Relaxed structures: P2/c YTaO4(010) on Fd-3m Ge(111)

2 cells of YTaO4(010) on 4 of Ge(111), with [101] along [1-21]; the film is strained by +4.0% and −0.7% in the plane and −1.5% along its normal. The learned potential PET-MAD placed the film on the substrate, for up to three pairs of terminations. DFT then relaxed up to 6 Å on each side of the interface, with the rest of the substrate held and the rest of the film rigid, and the same atoms of each slab alone.

The interface (56 Ge, 4 H, 64 O, 16 Ta and 16 Y atoms), relaxed in r2SCAN+rVV10:
156
Lattice="0 6.9296 0 -8.0016 0 0 0 0 57.6" pbc="T T F"
H -5.991 1.156 6.583
H -1.99 1.156 6.583
H -7.991 4.621 6.583
H -3.99 4.621 6.583
Ge -5.992 1.157 8.124
Ge -1.992 1.157 8.124
Ge -7.993 4.622 8.124
Ge -3.992 4.622 8.124
Ge -7.994 2.312 8.904
Ge -3.993 2.312 8.904
Ge -5.993 5.776 8.904
Ge -1.992 5.776 8.904
Ge -7.994 2.311 11.349
Ge -3.993 2.311 11.349
Ge -5.994 5.775 11.349
Ge -1.993 5.775 11.349
Ge -7.995 0.001 12.171
Ge -3.994 0.001 12.171
Ge -5.994 3.465 12.171
Ge -1.994 3.465 12.171
Ge -4.001 0 14.62
Ge 0 0 14.62
Ge -6.001 3.465 14.62
Ge -2 3.465 14.62
Ge -6.001 1.155 15.437
Ge -2 1.155 15.437
Ge -4.001 4.62 15.437
Ge 0 4.62 15.437
Ge -6.001 1.155 17.887
Ge -2 1.155 17.887
Ge -4.001 4.62 17.887
Ge 0 4.62 17.887
Ge -4.001 2.31 18.703
Ge 0 2.31 18.703
Ge -6.001 5.775 18.703
Ge -2 5.775 18.703
Ge -4.001 2.31 21.153
Ge 0 2.31 21.153
Ge -6.001 5.775 21.153
Ge -2 5.775 21.153
Ge -4.001 0 21.97
Ge 0 0 21.97
Ge -6.001 3.465 21.97
Ge -2 3.465 21.97
Ge -3.988 0.006 24.437
Ge -0.008 0.003 24.405
Ge -6.015 3.472 24.438
Ge -1.996 3.47 24.408
Ge -6.02 1.138 25.214
Ge -3.986 4.605 25.226
Ge -1.972 1.175 25.26
Ge -0.028 4.639 25.262
Ge -5.941 0.998 27.639
Ge -2.056 1.256 27.741
Ge -4.067 4.468 27.656
Ge -7.942 4.723 27.744
Ge -7.867 2.357 28.37
Ge -2.128 5.82 28.379
Ge -4.128 2.211 28.659
Ge -5.881 5.688 28.677
O -7.349 2.81 30.308
O -2.625 6.273 30.317
O -2.567 3.519 30.538
O -7.533 0.055 30.562
Y -3.018 1.47 31.28
Y -6.998 4.954 31.304
Ta -7.107 1.452 31.63
Ta -2.912 4.915 31.635
O -5.148 1.45 32.187
O -4.859 4.931 32.211
O -0.938 1.514 32.402
O -1.08 4.979 32.399
O -7.135 3.175 33.005
O -3.131 6.66 32.974
O -2.882 3.307 33.109
O -6.86 6.738 33.06
Ta -4.988 6.689 33.679
Ta -1.006 3.226 33.754
Y -5.013 3.23 34.068
Y -1.002 6.69 34.114
O -4.614 1.142 34.872
O -5.369 5.311 34.882
O -1.388 1.856 34.97
O -0.591 4.6 34.961
O -7.391 0.116 35.775
O -6.617 2.871 35.773
O -3.39 3.581 35.775
O -2.616 6.336 35.773
Y -3.004 1.494 36.618
Y -7.005 4.958 36.618
Ta -7.003 1.494 36.992
Ta -3.002 4.959 36.992
O -5.144 1.456 37.71
O -0.861 1.532 37.713
O -1.144 4.921 37.71
O -4.862 4.997 37.713
O -7.143 3.19 38.356
O -2.861 3.265 38.358
O -6.862 6.73 38.358
O -3.142 6.654 38.356
Ta -1.001 3.224 39.077
Ta -5.002 6.689 39.077
Y -5.004 3.226 39.45
Y -1.003 6.69 39.45
O -4.612 1.139 40.291
O -1.388 1.85 40.297
O -0.611 4.604 40.291
O -5.389 5.314 40.297
O -7.391 0.116 41.126
O -6.617 2.871 41.124
O -3.39 3.581 41.126
O -2.616 6.336 41.124
Y -3.004 1.494 41.969
Y -7.005 4.958 41.969
Ta -7.003 1.494 42.343
Ta -3.002 4.959 42.343
O -5.144 1.456 43.061
O -0.861 1.532 43.064
O -1.144 4.921 43.061
O -4.862 4.997 43.064
O -7.143 3.19 43.707
O -2.861 3.265 43.709
O -6.862 6.73 43.709
O -3.142 6.654 43.707
Ta -1.001 3.224 44.428
Ta -5.002 6.689 44.428
Y -5.004 3.226 44.801
Y -1.003 6.69 44.801
O -4.612 1.139 45.642
O -1.388 1.85 45.648
O -0.611 4.604 45.642
O -5.389 5.314 45.648
O -7.384 0.104 46.51
O -6.624 2.882 46.51
O -3.383 3.569 46.51
O -2.623 6.347 46.51
Y -3.005 1.494 47.343
Y -7.006 4.959 47.343
Ta -7.006 1.494 47.699
Ta -3.006 4.959 47.699
O -5.145 1.446 48.357
O -0.867 1.542 48.361
O -1.144 4.911 48.357
O -4.868 5.007 48.361
O -7.119 3.217 49.179
O -2.89 3.236 49.179
O -6.891 6.7 49.179
O -3.118 6.681 49.179
Ta -1.003 3.226 49.891
Ta -5.004 6.691 49.891
Y -5.005 3.227 50.028
Y -1.005 6.692 50.028
O -4.954 1.228 50.998
O -1.052 1.76 51.001
O -0.953 4.693 50.998
O -5.053 5.225 51.001

The strained slab of P2/c YTaO4(010) alone (64 O, 16 Ta and 16 Y atoms), relaxed in r2SCAN+rVV10:
96
Lattice="0 6.9296 0 -8.0016 0 0 0 0 33.6" pbc="T T F"
O -7.053 0.016 6.519
O -6.955 2.947 6.52
O -3.052 3.481 6.519
O -2.954 6.412 6.52
Y -3.003 1.482 7.476
Y -7.003 4.947 7.476
Ta -7.004 1.482 7.625
Ta -3.003 4.946 7.625
O -5.111 1.463 8.33
O -0.894 1.5 8.33
O -1.11 4.928 8.33
O -4.895 4.965 8.33
O -7.134 3.162 9.154
O -2.872 3.266 9.154
O -3.133 6.627 9.154
O -6.873 6.731 9.154
Ta -1.002 3.215 9.805
Ta -5.003 6.68 9.805
Y -5.003 3.215 10.166
Y -1.002 6.68 10.166
O -4.624 1.137 10.996
O -1.38 1.828 10.997
O -0.623 4.602 10.996
O -5.381 5.293 10.997
O -7.39 0.105 11.865
O -6.615 2.86 11.863
O -3.389 3.57 11.865
O -2.615 6.324 11.863
Y -3.003 1.482 12.709
Y -7.004 4.947 12.709
Ta -7.002 1.483 13.082
Ta -3.001 4.947 13.082
O -5.143 1.444 13.8
O -0.86 1.521 13.803
O -1.143 4.909 13.8
O -4.861 4.986 13.803
O -7.142 3.178 14.446
O -2.86 3.253 14.448
O -3.141 6.643 14.446
O -6.861 6.718 14.448
Ta -1 3.213 15.167
Ta -5.001 6.678 15.167
Y -5.003 3.214 15.54
Y -1.002 6.679 15.54
O -4.611 1.128 16.381
O -1.387 1.838 16.387
O -0.61 4.593 16.381
O -5.388 5.303 16.387
O -7.39 0.105 17.216
O -6.615 2.86 17.214
O -3.389 3.57 17.216
O -2.615 6.324 17.214
Y -3.003 1.482 18.059
Y -7.004 4.947 18.059
Ta -7.002 1.483 18.433
Ta -3.001 4.947 18.433
O -5.143 1.444 19.151
O -0.86 1.521 19.154
O -1.143 4.909 19.151
O -4.861 4.986 19.154
O -7.142 3.178 19.797
O -2.86 3.253 19.799
O -3.141 6.643 19.797
O -6.861 6.718 19.799
Ta -1 3.213 20.518
Ta -5.001 6.678 20.518
Y -5.003 3.214 20.891
Y -1.002 6.679 20.891
O -4.611 1.128 21.732
O -1.387 1.838 21.738
O -0.61 4.593 21.732
O -5.388 5.303 21.738
O -7.383 0.093 22.6
O -6.623 2.871 22.6
O -3.382 3.558 22.6
O -2.622 6.336 22.6
Y -3.004 1.483 23.433
Y -7.005 4.947 23.433
Ta -7.005 1.482 23.789
Ta -3.005 4.947 23.789
O -5.144 1.435 24.447
O -1.143 4.9 24.447
O -0.866 1.53 24.451
O -4.867 4.995 24.451
O -7.118 3.205 25.27
O -2.889 3.224 25.269
O -6.89 6.689 25.269
O -3.117 6.67 25.27
Ta -1.002 3.214 25.981
Ta -5.003 6.679 25.981
Y -5.004 3.216 26.118
Y -1.004 6.68 26.118
O -4.953 1.217 27.088
O -1.051 1.749 27.091
O -0.952 4.682 27.088
O -5.051 5.214 27.091
